Relaxed crystal structures

PtCuSn2 (P-3m1), relaxed in r2SCAN+rVV10:
{"group": "P-3m1", "cell": {"a": 4.119, "c": 5.238}, "sites": [["Pt", "1a", 0, 0, 0], ["Cu", "1b", 0, 0, 0.5], ["Sn", "2d", "1/3", "2/3", 0.253]]}

LiPtSb2 (P-3m1), relaxed in r2SCAN+rVV10:
{"group": "P-3m1", "cell": {"a": 4.215, "c": 5.481}, "sites": [["Li", "1a", 0, 0, 0], ["Pt", "1b", 0, 0, 0.5], ["Sb", "2d", "1/3", "2/3", 0.2831]]}

LiPdBi2 (P-3m1), relaxed in r2SCAN+rVV10:
{"group": "P-3m1", "cell": {"a": 4.368, "c": 5.519}, "sites": [["Li", "1a", 0, 0, 0], ["Pd", "1b", 0, 0, 0.5], ["Bi", "2d", "1/3", "2/3", 0.278]]}
